Relaxed surfaces of La3As6Cd6Ca3Se5Na (P3m1)

Miller indices refer to the conventional cell with roughly a = 4.4 Å, c = 38.7 Å. A slab's termination, or an adsorbate's site, needn't be the most stable one. Unless it was free, the lattice is the bulk crystal's, which may come from another functional.

A (0001) slab (6 As, 3 Ca, 6 Cd, 3 La, 1 Na and 5 Se atoms), relaxed in r2SCAN with the first 18 atoms held:
24
Lattice="4.3935 0 0 -2.1967 3.8049 0 0 0 52.0909" pbc="T T F"
Se 2.197 1.268 12.226
La 0 0 13.991
Se 0 2.537 15.522
Na 2.197 1.268 17.618
Se 0 0 19.155
Ca 0 2.537 20.552
Se 2.197 1.268 22.473
La 0 0 24.225
As 0 2.537 25.875
Cd 2.197 1.268 27.013
As 2.197 1.268 29.606
Cd 0 0 29.991
Cd 2.197 1.268 32.348
As 0 0 33.337
Ca 0 2.537 34.868
Se 2.197 1.268 36.752
La 0 0 38.511
As 0 2.537 40.156
Cd 2.197 1.268 8.117
As 0 0 8.735
Ca 0 2.537 10.526
Cd 2.197 1.268 41.352
As 2.197 1.268 43.959
Cd 0 0 44.099

A (0001) slab (6 As, 3 Ca, 6 Cd, 3 La, 1 Na and 5 Se atoms), relaxed in r2SCAN with the first 18 atoms held:
24
Lattice="4.3935 0 0 -2.1967 3.8049 0 0 0 52.0945" pbc="T T F"
Se 2.197 1.268 12.224
La 0 0 13.983
As 0 2.537 15.628
Cd 2.197 1.268 16.772
As 2.197 1.268 19.361
Cd 0 0 19.743
Cd 2.197 1.268 22.103
As 0 0 23.092
Ca 0 2.537 24.621
Se 2.197 1.268 26.51
La 0 0 28.274
Se 0 2.537 29.806
Na 2.197 1.268 31.901
Se 0 0 33.438
Ca 0 2.537 34.835
Se 2.197 1.268 36.757
La 0 0 38.508
As 0 2.537 40.158
Cd 2.197 1.268 8.114
As 0 0 8.734
Ca 0 2.537 10.526
Cd 2.197 1.268 41.333
As 2.197 1.268 43.95
Cd 0 0 44.104

A (01-18) slab (24 As, 12 Ca, 24 Cd, 12 La, 4 Na and 20 Se atoms), relaxed in r2SCAN with the first 28 atoms held:
96
Lattice="4.3935 0 0 0 49.3241 0 0 0 27.2438" pbc="T T F"
As 2.197 30.186 11.369
Ca 0 32.172 11.423
As 2.197 8.183 12.506
As 0 26.467 12.673
Cd 0 9.269 13.267
Cd 2.197 27.55 13.436
La 2.197 2.384 13.831
As 0 4.465 13.811
Cd 0 12.69 13.808
Se 0 0.223 13.914
Na 2.197 43.378 13.917
La 0 20.67 13.996
As 2.197 22.747 13.979
Cd 2.197 30.973 13.975
Se 0 45.37 13.966
Cd 2.197 6.143 14.106
Se 2.197 18.503 14.084
Ca 2.197 47.253 14.102
As 2.197 14.25 14.196
Ca 0 16.237 14.249
Se 0 36.788 14.25
La 2.197 38.959 14.159
Se 0 40.947 14.212
Cd 0 24.43 14.271
As 0 32.534 14.363
Ca 2.197 34.52 14.417
As 0 10.532 15.5
As 2.197 28.815 15.667
As 0 49.193 7.775
As 2.197 18.102 7.951
Se 0 40.911 7.985
Se 0 45.078 7.976
La 2.197 47.065 7.993
As 2.197 9.718 8.129
Na 2.197 39.041 8.113
Se 2.197 13.968 8.158
La 0 15.999 8.172
Se 0 36.252 8.203
Ca 2.197 42.708 8.232
As 0 27.966 8.277
Se 0 32.211 8.278
La 2.197 34.244 8.337
Cd 2.197 1.257 8.371
Ca 0 11.695 8.385
Cd 0 19.494 8.549
Ca 2.197 29.942 8.505
Cd 0 8.282 8.633
Cd 2.197 26.536 8.79
As 0 5.662 9.044
As 2.197 23.924 9.223
Cd 2.197 6.627 10.293
Cd 0 24.895 10.468
Cd 2.197 10.354 10.743
As 2.197 2.262 10.833
La 0 0.156 10.878
Cd 0 28.628 10.888
Na 0 41.108 10.917
Se 2.197 47.307 10.932
As 0 20.514 10.997
Se 2.197 43.117 11.035
Cd 0 4.073 11.081
Se 0 16.203 11.105
La 2.197 18.4 11.063
Ca 0 44.962 11.122
La 0 36.674 11.152
Se 2.197 38.648 11.192
As 0 11.89 11.264
Ca 2.197 13.893 11.284
Cd 2.197 22.325 11.25
Se 2.197 34.491 11.255
Cd 0 8.158 16.457
Cd 2.197 11.518 16.609
Cd 2.197 26.444 16.624
La 0 4.638 16.73
Cd 2.197 14.958 16.784
Cd 0 29.811 16.771
Ca 0 0.14 16.865
Se 2.197 2.449 16.885
As 2.197 6.649 16.858
La 2.197 22.931 16.898
Na 0 45.486 16.901
Se 0 20.76 17.05
As 0 24.943 17.021
Cd 0 33.264 16.952
Se 2.197 47.681 16.961
Ca 2.197 18.489 17.067
La 0 41.313 17.095
As 0 16.641 17.208
Ca 0 36.81 17.237
Se 2.197 39.067 17.197
Se 2.197 43.174 17.25
As 2.197 34.944 17.367
Cd 0 14.228 18.629
As 2.197 12.922 18.798
Cd 2.197 32.524 18.785
As 0 31.218 18.959
